Relaxed structures from a DFT study of perovskite SrTiO3 with 1 In for Ti and 1 Ta for Ti in 4 formula units; lowest arrangement found, stress-free

They can include metastable forms, forms that only their symmetry keeps from distorting, and reference structures, such as a clean host or a free molecule. Many lattices were held, and may come from another functional. Learned potentials proposed many of the starting structures, and made any amorphous part.

A crystal, started in the perovskite structure (1 In, 12 O, 4 Sr, 1 Ta and 2 Ti atoms), relaxed in PBEsol with the lattice free:
20
Lattice="3.9772 3.9671 0.0123 3.9793 -3.9692 -0.0037 -0.0086 -0.016 -7.9648" pbc="T T T"
O 2.062 1.798 -7.938
O 1.927 -1.751 -7.842
Sr 0.021 -0.031 -7.844
Sr 3.928 -0.03 -7.846
O 4.026 -2.021 -6.05
O 5.929 0.004 -6.145
Ti 5.878 1.893 -5.961
Ti 5.895 -2.058 -5.947
O 3.978 2.034 -5.883
O 2.033 0.052 -5.797
O 2.135 -2.132 -4.102
Sr 3.911 -0.073 -4.051
Sr 7.879 -0.041 -4.071
O 5.907 -1.779 -3.999
O 1.536 0.09 -2.177
O 3.894 1.512 -2.073
Ta 5.966 -1.987 -1.973
In 5.962 1.974 -1.972
O 4.071 -1.52 -1.896
O 6.448 -0.089 -1.82

A crystal, started in the perovskite structure (1 In, 12 O, 4 Sr, 1 Ta and 2 Ti atoms), relaxed in r2SCAN+rVV10 with the lattice free:
20
Lattice="3.9734 3.967 0.0109 3.9739 -3.9675 -0.0015 -0.0093 -0.0124 -7.9898" pbc="T T T"
O 2.036 1.843 -7.964
O 1.943 -1.805 -7.869
Sr 0.01 -0.027 -7.878
Sr 3.935 -0.024 -7.877
O 5.909 0.003 -6.118
O 4.018 -2.031 -6.042
Ti 5.897 -2.047 -5.973
Ti 5.882 1.909 -5.979
O 2.044 0.05 -5.853
O 3.97 2.047 -5.925
Sr 3.927 -0.05 -4.071
Sr 7.887 -0.026 -4.081
O 6.061 1.869 -4.098
O 5.918 -1.827 -4.006
O 1.527 0.088 -2.132
O 3.888 1.517 -2.051
Ta 5.957 -1.985 -1.983
In 5.955 1.979 -1.98
O 4.061 -1.522 -1.927
O 6.428 -0.086 -1.859

A crystal, started in the perovskite structure (1 In, 12 O, 4 Sr, 1 Ta and 2 Ti atoms), relaxed in LDA with the lattice free:
20
Lattice="3.9316 3.9187 0.0147 3.9306 -3.9178 0.0025 -0.0172 -0.0121 -7.9137" pbc="T T T"
O 1.951 1.764 -7.88
O 1.946 -1.726 -7.791
Sr 0.024 -0.024 -7.788
Sr 3.894 -0.025 -7.795
O 5.838 -0.007 -6.107
O 3.95 -2.007 -5.936
Ti 1.919 1.912 -5.913
Ti 5.841 1.904 -5.918
O 3.908 2.02 -5.908
O 2.009 0.035 -5.744
Sr 7.792 -0.015 -4.053
O 5.927 1.767 -4.052
O 5.891 -1.757 -3.965
Sr 3.897 -0.027 -4.033
O 1.482 0.085 -2.167
Ta 5.891 -1.959 -1.959
O 3.847 1.465 -1.982
In 5.891 1.957 -1.954
O 4.011 -1.467 -1.944
O 6.385 -0.082 -1.78
